Relaxed structures: CdI2 on PtTeS

In the stack, the two sheets are strained by up to about 3% to share a cell.

The stack (Cd3I6Pt4S4Te4), relaxed in r2SCAN+rVV10:
21
Lattice="7.4387 0 0 -3.7194 6.4421 0 0 0 23.6276" pbc="T T F"
Te 1.86 1.071 6.978
Te 5.58 1.077 6.977
Te 0 4.295 6.98
Te 3.716 4.294 6.979
Pt 3.721 0.001 8.447
Pt 7.437 0.001 8.447
Pt -1.86 3.222 8.449
Pt 1.859 3.219 8.449
S -0.009 2.149 9.674
S 3.721 2.149 9.681
S -1.855 5.378 9.664
S 1.861 5.356 9.67
I 5.266 0.181 13.192
I 1.557 2.318 13.186
I -2.175 4.451 13.202
Cd 0.312 0.172 14.895
Cd 4.03 2.318 14.895
Cd 0.312 4.463 14.896
I 2.788 0.169 16.61
I -0.927 2.317 16.614
I 2.787 4.467 16.612
